Relaxed structures: Fm-3m HfC(100) on P42/mnm IrO2(110)

2 cells of HfC(100) on 1 of IrO2(110), with [011] along [001]; the film is strained by −3.5% and −3.6% in the plane and +1.2% along its normal. The learned potential PET-MAD placed the film on the substrate, for up to three pairs of terminations. DFT then relaxed up to 6 Å on each side of the interface, with the rest of the substrate held and the rest of the film rigid, and the same atoms of each slab alone.

The interface (10 C, 10 Hf, 8 Ir and 16 O atoms), relaxed in r2SCAN+rVV10:
44
Lattice="3.1588 0 0 0 6.3217 0 0 0 35.84" pbc="T T F"
O 3.158 0.018 6.694
Ir 1.58 0.017 7.842
O 1.579 1.975 7.807
O 1.58 4.38 7.802
Ir 0 3.179 7.928
O 3.158 0.012 9.093
O 3.158 3.142 9.845
O 1.579 1.211 11.04
Ir 1.579 3.159 11.043
O 1.58 5.105 11.031
Ir 0 6.32 11.038
O 0 3.161 12.263
O 0 0 13.005
O 1.579 1.952 14.222
Ir 0 3.17 14.171
O 1.579 4.382 14.185
Ir 1.579 0.003 14.259
O 0 6.305 15.523
O 0 3.255 16.084
Ir 1.579 3.203 17.231
O 1.579 1.26 17.495
Ir 0 0.051 17.576
O 1.579 5.124 17.649
O 0 3.047 18.539
C 3.159 0.451 19.81
Hf 1.579 1.974 19.802
Hf 1.579 5.231 19.837
C 3.159 3.65 19.889
C 1.579 1.964 22.138
C 1.579 5.123 22.144
Hf 0 0.39 22.185
Hf 3.159 3.541 22.186
C 0 0.379 24.509
Hf 1.579 1.959 24.509
C 0 3.539 24.509
Hf 1.579 5.12 24.509
Hf 0 0.379 26.81
Hf 0 3.54 26.81
C 1.577 1.957 26.876
C 1.577 5.118 26.876
Hf 1.579 1.958 29.102
Hf 1.579 5.119 29.102
C 3.158 0.377 29.201
C 3.158 3.538 29.201

The strained slab of Fm-3m HfC(100) alone (10 C and 10 Hf atoms), relaxed in r2SCAN+rVV10:
20
Lattice="3.1588 0 0 0 6.3217 0 0 0 22.4" pbc="T T F"
C 0 0.397 6.489
C 0 3.558 6.489
Hf 1.58 1.978 6.576
Hf 1.58 5.139 6.576
C 1.58 1.978 8.836
C 1.58 5.139 8.836
Hf 0 0.398 8.874
Hf 0 3.558 8.874
C 0 0.398 11.199
Hf 1.58 1.978 11.199
C 0 3.559 11.199
Hf 1.58 5.139 11.199
Hf 0.001 0.398 13.5
Hf 0.001 3.559 13.5
C 1.578 1.976 13.566
C 1.578 5.137 13.566
Hf 1.579 1.977 15.792
Hf 1.579 5.138 15.792
C 3.159 0.396 15.892
C 3.159 3.557 15.892
